Relaxed structures: Sc2SbAsO6

Biaxial strain was applied to Sc2SbAsO6 in the (10-10) plane. Positive strain is tensile. The atoms and the rest of the lattice relaxed, so that the only stress is the imposed one.

Sc2SbAsO6 (R3m), relaxed in HSE06 (our DFT code):
{"group": "R3m", "cell": {"a": 5.794, "c": 15.178}, "sites": [["As", "3a", 0, 0, 0.6784], ["O", "9b", 0.0314, 0.5157, 0.7758], ["O", "9b", 0.0379, 0.519, 0.2772], ["Sb", "3a", 0, 0, 0.1939], ["Sc", "3a", 0, 0, 0.0029], ["Sc", "3a", 0, 0, 0.4947]]}

Sc2SbAsO6 (R3m), relaxed in r2SCAN-L (VASP):
{"group": "R3m", "cell": {"a": 5.814, "c": 15.068}, "sites": [["As", "3a", 0, 0, 0.6807], ["O", "9b", 0.0315, 0.5158, 0.7752], ["O", "9b", 0.0372, 0.5186, 0.2766], ["Sb", "3a", 0, 0, 0.1958], ["Sc", "3a", 0, 0, 0.0022], ["Sc", "3a", 0, 0, 0.4947]]}

Sc2SbAsO6 (R3m), relaxed in LDA (SIESTA):
{"group": "R3m", "cell": {"a": 5.733, "c": 14.674}, "sites": [["As", "3a", 0, 0, 0.6851], ["O", "9b", 0.0296, 0.5148, 0.7734], ["O", "9b", 0.0348, 0.5174, 0.2749], ["Sb", "3a", 0, 0, 0.2019], ["Sc", "3a", 0, 0, 0.0025], ["Sc", "3a", 0, 0, 0.4944]]}

Sc2SbAsO6 (R3m), -1.6% biaxial strain in the (10-10) plane, relaxed in HSE06 (our DFT code):
{"group": "Cm", "cell": {"a": 10.168, "b": 5.701, "c": 6.013, "beta": 124.12}, "sites": [["As", "2a", 0.1818, 0.5, 0.0392], ["O", "2a", 0.2579, 0.5, 0.8312], ["O", "2a", 0.2584, 0, 0.3278], ["O", "4b", 0.0336, 0.2275, 0.326], ["O", "4b", 0.0387, 0.2771, 0.8306], ["Sb", "2a", 0.1953, 0, 0.5865], ["Sc", "2a", 0.0004, 0, 0.0065], ["Sc", "2a", 0.4904, 0, 0.4821]]}

Sc2SbAsO6 (R3m), -1.6% biaxial strain in the (10-10) plane, relaxed in PBEsol (our DFT code):
{"group": "Cm", "cell": {"a": 10.151, "b": 5.688, "c": 5.957, "beta": 124.41}, "sites": [["As", "2a", 0.3153, 0, 0.9537], ["O", "2a", 0.2422, 0, 0.1718], ["O", "2a", 0.2422, 0.5, 0.674], ["O", "4b", 0.4616, 0.2241, 0.1708], ["O", "4b", 0.4677, 0.2719, 0.6766], ["Sb", "2a", 0.3027, 0.5, 0.4054], ["Sc", "2a", 0.0001, 0, 0.995], ["Sc", "2a", 0.0102, 0.5, 0.5187]]}

Sc2SbAsO6 (R3m), -1.6% biaxial strain in the (10-10) plane, relaxed in r2SCAN (our DFT code):
{"group": "Cm", "cell": {"a": 10.195, "b": 5.715, "c": 5.993, "beta": 124.4}, "sites": [["As", "2a", 0.1827, 0.5, 0.0424], ["O", "2a", 0.2576, 0.5, 0.8308], ["O", "2a", 0.2581, 0, 0.3272], ["O", "4b", 0.0337, 0.2274, 0.3255], ["O", "4b", 0.0386, 0.277, 0.8304], ["Sb", "2a", 0.1966, 0, 0.59], ["Sc", "2a", 0.4899, 0, 0.4802], ["Sc", "2a", 0.4994, 0.5, 0.0041]]}

Sc2SbAsO6 (R3m), -1.6% biaxial strain in the (10-10) plane, relaxed in r2SCAN-L (VASP):
{"group": "Cm", "cell": {"a": 10.203, "b": 5.721, "c": 5.996, "beta": 124.49}, "sites": [["As", "2a", 0.316, 0, 0.9537], ["O", "2a", 0.2422, 0.5, 0.6738], ["O", "2a", 0.2428, 0, 0.1709], ["O", "4b", 0.4622, 0.2235, 0.171], ["O", "4b", 0.4667, 0.2726, 0.6756], ["Sb", "2a", 0.3025, 0.5, 0.4079], ["Sc", "2a", 0.0006, 0, 0.9959], ["Sc", "2a", 0.0093, 0.5, 0.5182]]}

Sc2SbAsO6 (R3m), -1.6% biaxial strain in the (10-10) plane, relaxed in LDA (SIESTA):
{"group": "Cm", "cell": {"a": 10.07, "b": 5.641, "c": 5.863, "beta": 124.83}, "sites": [["As", "2a", 0.3091, 0, 0.94], ["O", "2a", 0.2429, 0, 0.1788], ["O", "2a", 0.2438, 0.5, 0.6768], ["O", "4b", 0.4617, 0.226, 0.1744], ["O", "4b", 0.471, 0.2712, 0.6824], ["Sb", "2a", 0.2992, 0.5, 0.3891], ["Sc", "2a", 0.011, 0.5, 0.5196], ["Sc", "2a", 0.4997, 0.5, 0.9956]]}

Sc2SbAsO6 (R3m), -0.8% biaxial strain in the (10-10) plane, relaxed in HSE06 (our DFT code):
{"group": "Cm", "cell": {"a": 10.101, "b": 5.747, "c": 6.038, "beta": 123.79}, "sites": [["As", "2a", 0.3199, 0, 0.9628], ["O", "2a", 0.2408, 0.5, 0.6725], ["O", "2a", 0.242, 0, 0.1686], ["O", "4b", 0.4624, 0.2222, 0.1689], ["O", "4b", 0.4664, 0.2731, 0.6734], ["Sb", "2a", 0.3054, 0.5, 0.416], ["Sc", "2a", 0.0074, 0.5, 0.5168], ["Sc", "2a", 0.4984, 0.5, 0.9923]]}

Sc2SbAsO6 (R3m), -0.8% biaxial strain in the (10-10) plane, relaxed in PBEsol (our DFT code):
{"group": "Cm", "cell": {"a": 10.08, "b": 5.734, "c": 5.982, "beta": 124.08}, "sites": [["As", "2a", 0.3173, 0, 0.9558], ["O", "2a", 0.2413, 0.5, 0.6747], ["O", "2a", 0.242, 0, 0.1711], ["O", "4b", 0.4631, 0.2233, 0.1707], ["O", "4b", 0.4675, 0.2725, 0.6758], ["Sb", "2a", 0.3029, 0.5, 0.4079], ["Sc", "2a", 0.0077, 0.5, 0.5174], ["Sc", "2a", 0.4988, 0.5, 0.9936]]}

Sc2SbAsO6 (R3m), -0.8% biaxial strain in the (10-10) plane, relaxed in r2SCAN (our DFT code):
{"group": "Cm", "cell": {"a": 10.126, "b": 5.761, "c": 6.017, "beta": 124.06}, "sites": [["As", "2a", 0.3189, 0, 0.9596], ["O", "2a", 0.2411, 0.5, 0.6732], ["O", "2a", 0.2422, 0, 0.169], ["O", "4b", 0.4625, 0.2222, 0.1693], ["O", "4b", 0.4664, 0.2732, 0.6739], ["Sb", "2a", 0.3041, 0.5, 0.4125], ["Sc", "2a", 0.0079, 0.5, 0.5185], ["Sc", "2a", 0.4992, 0.5, 0.9946]]}

Sc2SbAsO6 (R3m), -0.8% biaxial strain in the (10-10) plane, relaxed in r2SCAN-L (VASP):
{"group": "Cm", "cell": {"a": 10.133, "b": 5.767, "c": 6.019, "beta": 124.14}, "sites": [["As", "2a", 0.3177, 0, 0.9559], ["O", "2a", 0.2414, 0.5, 0.6741], ["O", "2a", 0.2424, 0, 0.1706], ["O", "4b", 0.4633, 0.2228, 0.1707], ["O", "4b", 0.4668, 0.2732, 0.6749], ["Sb", "2a", 0.3033, 0.5, 0.4102], ["Sc", "2a", 0.0072, 0.5, 0.517], ["Sc", "2a", 0.499, 0.5, 0.9944]]}

Sc2SbAsO6 (R3m), -0.8% biaxial strain in the (10-10) plane, relaxed in LDA (SIESTA):
{"group": "Cm", "cell": {"a": 10.0, "b": 5.687, "c": 5.884, "beta": 124.45}, "sites": [["As", "2a", 0.3116, 0, 0.9424], ["O", "2a", 0.2426, 0.5, 0.678], ["O", "2a", 0.2427, 0, 0.1774], ["O", "4b", 0.4637, 0.225, 0.1746], ["O", "4b", 0.4704, 0.2718, 0.6813], ["Sb", "2a", 0.299, 0.5, 0.3918], ["Sc", "2a", 0.0084, 0.5, 0.518], ["Sc", "2a", 0.4986, 0.5, 0.994]]}

Sc2SbAsO6 (R3m), +0.8% biaxial strain in the (10-10) plane, relaxed in HSE06 (our DFT code):
{"group": "Cm", "cell": {"a": 9.971, "b": 5.84, "c": 6.092, "beta": 123.17}, "sites": [["As", "2a", 0.1768, 0.5, 0.0333], ["O", "2a", 0.2584, 0.5, 0.8317], ["O", "2a", 0.2609, 0, 0.3273], ["O", "4b", 0.0335, 0.226, 0.3279], ["O", "4b", 0.0359, 0.279, 0.8323], ["Sb", "2a", 0.193, 0, 0.5793], ["Sc", "2a", 0.0041, 0, 0.0097], ["Sc", "2a", 0.4967, 0, 0.4849]]}

Sc2SbAsO6 (R3m), +0.8% biaxial strain in the (10-10) plane, relaxed in PBEsol (our DFT code):
{"group": "Cm", "cell": {"a": 9.945, "b": 5.827, "c": 6.032, "beta": 123.42}, "sites": [["As", "2a", 0.1788, 0.5, 0.04], ["O", "2a", 0.2585, 0.5, 0.83], ["O", "2a", 0.2606, 0, 0.3247], ["O", "4b", 0.0327, 0.2266, 0.3256], ["O", "4b", 0.0345, 0.2781, 0.8299], ["Sb", "2a", 0.1959, 0, 0.5873], ["Sc", "2a", 0.0039, 0, 0.0088], ["Sc", "2a", 0.4967, 0, 0.4846]]}

Sc2SbAsO6 (R3m), +0.8% biaxial strain in the (10-10) plane, relaxed in r2SCAN (our DFT code):
{"group": "Cm", "cell": {"a": 9.993, "b": 5.854, "c": 6.067, "beta": 123.39}, "sites": [["As", "2a", 0.1778, 0.5, 0.0363], ["O", "2a", 0.2583, 0.5, 0.8314], ["O", "2a", 0.2606, 0, 0.3267], ["O", "4b", 0.0334, 0.2258, 0.3273], ["O", "4b", 0.0357, 0.2791, 0.8318], ["Sb", "2a", 0.1941, 0, 0.5827], ["Sc", "2a", 0.0035, 0, 0.0076], ["Sc", "2a", 0.4963, 0, 0.4835]]}

Sc2SbAsO6 (R3m), +0.8% biaxial strain in the (10-10) plane, relaxed in r2SCAN-L (VASP):
{"group": "Cm", "cell": {"a": 10.004, "b": 5.861, "c": 6.063, "beta": 123.39}, "sites": [["As", "2a", 0.1791, 0.5, 0.0401], ["O", "2a", 0.2584, 0.5, 0.8299], ["O", "2a", 0.2602, 0, 0.3256], ["O", "4b", 0.033, 0.2259, 0.3263], ["O", "4b", 0.0351, 0.2785, 0.8303], ["Sb", "2a", 0.1947, 0, 0.5848], ["Sc", "2a", 0.0035, 0, 0.0077], ["Sc", "2a", 0.4966, 0, 0.4851]]}

Sc2SbAsO6 (R3m), +0.8% biaxial strain in the (10-10) plane, relaxed in LDA (SIESTA):
{"group": "Cm", "cell": {"a": 9.861, "b": 5.779, "c": 5.928, "beta": 123.73}, "sites": [["As", "2a", 0.1825, 0.5, 0.053], ["O", "2a", 0.2578, 0.5, 0.8261], ["O", "2a", 0.2597, 0, 0.3192], ["O", "4b", 0.0314, 0.2273, 0.3212], ["O", "4b", 0.0317, 0.277, 0.8245], ["Sb", "2a", 0.202, 0, 0.6033], ["Sc", "2a", 0.0037, 0, 0.009], ["Sc", "2a", 0.4968, 0, 0.4843]]}

Sc2SbAsO6 (R3m), +1.6% biaxial strain in the (10-10) plane, relaxed in HSE06 (our DFT code):
{"group": "Cm", "cell": {"a": 9.909, "b": 5.886, "c": 6.12, "beta": 122.87}, "sites": [["As", "2a", 0.1753, 0.5, 0.0313], ["O", "2a", 0.2586, 0.5, 0.8318], ["O", "2a", 0.2616, 0, 0.3274], ["O", "4b", 0.0335, 0.2256, 0.3285], ["O", "4b", 0.0351, 0.2796, 0.833], ["Sb", "2a", 0.192, 0, 0.577], ["Sc", "2a", 0.0054, 0, 0.0105], ["Sc", "2a", 0.4986, 0, 0.4854]]}

Sc2SbAsO6 (R3m), +1.6% biaxial strain in the (10-10) plane, relaxed in PBEsol (our DFT code):
{"group": "Cm", "cell": {"a": 9.88, "b": 5.873, "c": 6.058, "beta": 123.11}, "sites": [["As", "2a", 0.177, 0.5, 0.0379], ["O", "2a", 0.2587, 0.5, 0.8304], ["O", "2a", 0.2615, 0, 0.3247], ["O", "4b", 0.0328, 0.2262, 0.3263], ["O", "4b", 0.0335, 0.2786, 0.8304], ["Sb", "2a", 0.1951, 0, 0.5849], ["Sc", "2a", 0.0051, 0, 0.0099], ["Sc", "2a", 0.4988, 0, 0.4854]]}

Sc2SbAsO6 (R3m), +1.6% biaxial strain in the (10-10) plane, relaxed in r2SCAN (our DFT code):
{"group": "Cm", "cell": {"a": 9.929, "b": 5.9, "c": 6.092, "beta": 123.05}, "sites": [["As", "2a", 0.1762, 0.5, 0.0343], ["O", "2a", 0.2586, 0.5, 0.8316], ["O", "2a", 0.2614, 0, 0.3267], ["O", "4b", 0.0333, 0.2254, 0.3279], ["O", "4b", 0.0349, 0.2797, 0.8324], ["Sb", "2a", 0.1931, 0, 0.5804], ["Sc", "2a", 0.0048, 0, 0.0086], ["Sc", "2a", 0.4982, 0, 0.4842]]}

Sc2SbAsO6 (R3m), +1.6% biaxial strain in the (10-10) plane, relaxed in r2SCAN-L (VASP):
{"group": "Cm", "cell": {"a": 9.939, "b": 5.907, "c": 6.087, "beta": 123.03}, "sites": [["As", "2a", 0.1776, 0.5, 0.038], ["O", "2a", 0.2588, 0.5, 0.8302], ["O", "2a", 0.261, 0, 0.3257], ["O", "4b", 0.0328, 0.2255, 0.3269], ["O", "4b", 0.0344, 0.2791, 0.8308], ["Sb", "2a", 0.1935, 0, 0.5824], ["Sc", "2a", 0.0049, 0, 0.0087], ["Sc", "2a", 0.4985, 0, 0.486]]}

Sc2SbAsO6 (R3m), +1.6% biaxial strain in the (10-10) plane, relaxed in LDA (SIESTA):
{"group": "Cm", "cell": {"a": 9.795, "b": 5.824, "c": 5.95, "beta": 123.37}, "sites": [["As", "2a", 0.1802, 0.5, 0.0507], ["O", "2a", 0.2581, 0.5, 0.827], ["O", "2a", 0.2607, 0, 0.3188], ["O", "4b", 0.0301, 0.2778, 0.8247], ["O", "4b", 0.0318, 0.2269, 0.3221], ["Sb", "2a", 0.2017, 0, 0.6009], ["Sc", "2a", 0.005, 0, 0.0103], ["Sc", "2a", 0.4991, 0, 0.4851]]}

Sc2SbAsO6 (R3m), +1.6% biaxial strain in the (10-10) plane, other dimensions held, relaxed in HSE06 (our DFT code):
{"group": "Cm", "cell": {"a": 10.035, "b": 5.886, "c": 6.132, "beta": 123.06}, "sites": [["As", "2a", 0.1759, 0.5, 0.031], ["O", "2a", 0.2587, 0.5, 0.8327], ["O", "2a", 0.2612, 0, 0.3281], ["O", "4b", 0.0339, 0.2259, 0.3289], ["O", "4b", 0.0364, 0.2794, 0.8335], ["Sb", "2a", 0.1918, 0, 0.5761], ["Sc", "2a", 0.004, 0, 0.0093], ["Sc", "2a", 0.4966, 0, 0.4844]]}

Sc2SbAsO6 (R3m), +1.6% biaxial strain in the (10-10) plane, other dimensions held, relaxed in PBEsol (our DFT code):
{"group": "Cm", "cell": {"a": 10.012, "b": 5.873, "c": 6.074, "beta": 123.33}, "sites": [["As", "2a", 0.1779, 0.5, 0.0374], ["O", "2a", 0.2588, 0.5, 0.831], ["O", "2a", 0.2609, 0, 0.3255], ["O", "4b", 0.0331, 0.2265, 0.3267], ["O", "4b", 0.035, 0.2783, 0.8312], ["Sb", "2a", 0.1946, 0, 0.5838], ["Sc", "2a", 0.0038, 0, 0.0087], ["Sc", "2a", 0.4966, 0, 0.4843]]}

Sc2SbAsO6 (R3m), +1.6% biaxial strain in the (10-10) plane, other dimensions held, relaxed in r2SCAN (our DFT code):
{"group": "Cm", "cell": {"a": 10.059, "b": 5.9, "c": 6.108, "beta": 123.29}, "sites": [["As", "2a", 0.1769, 0.5, 0.034], ["O", "2a", 0.2586, 0.5, 0.8324], ["O", "2a", 0.261, 0, 0.3274], ["O", "4b", 0.0338, 0.2257, 0.3283], ["O", "4b", 0.0361, 0.2794, 0.833], ["Sb", "2a", 0.1929, 0, 0.5794], ["Sc", "2a", 0.0034, 0, 0.0074], ["Sc", "2a", 0.4962, 0, 0.4831]]}

Sc2SbAsO6 (R3m), +1.6% biaxial strain in the (10-10) plane, other dimensions held, relaxed in r2SCAN-L (VASP):
{"group": "Cm", "cell": {"a": 10.07, "b": 5.907, "c": 6.108, "beta": 123.34}, "sites": [["As", "2a", 0.1782, 0.5, 0.0376], ["O", "2a", 0.2586, 0.5, 0.8309], ["O", "2a", 0.2606, 0, 0.3265], ["O", "4b", 0.0333, 0.2258, 0.3273], ["O", "4b", 0.0356, 0.2788, 0.8315], ["Sb", "2a", 0.1935, 0, 0.5815], ["Sc", "2a", 0.0035, 0, 0.0075], ["Sc", "2a", 0.4967, 0, 0.4849]]}

Sc2SbAsO6 (R3m), +1.6% biaxial strain in the (10-10) plane, other dimensions held, relaxed in LDA (SIESTA):
{"group": "Cm", "cell": {"a": 9.929, "b": 5.824, "c": 5.971, "beta": 123.67}, "sites": [["As", "2a", 0.1816, 0.5, 0.05], ["O", "2a", 0.258, 0.5, 0.8268], ["O", "2a", 0.26, 0, 0.3203], ["O", "4b", 0.0316, 0.2273, 0.3222], ["O", "4b", 0.0323, 0.2771, 0.8259], ["Sb", "2a", 0.2005, 0, 0.5996], ["Sc", "2a", 0.0039, 0, 0.0093], ["Sc", "2a", 0.4968, 0, 0.4842]]}
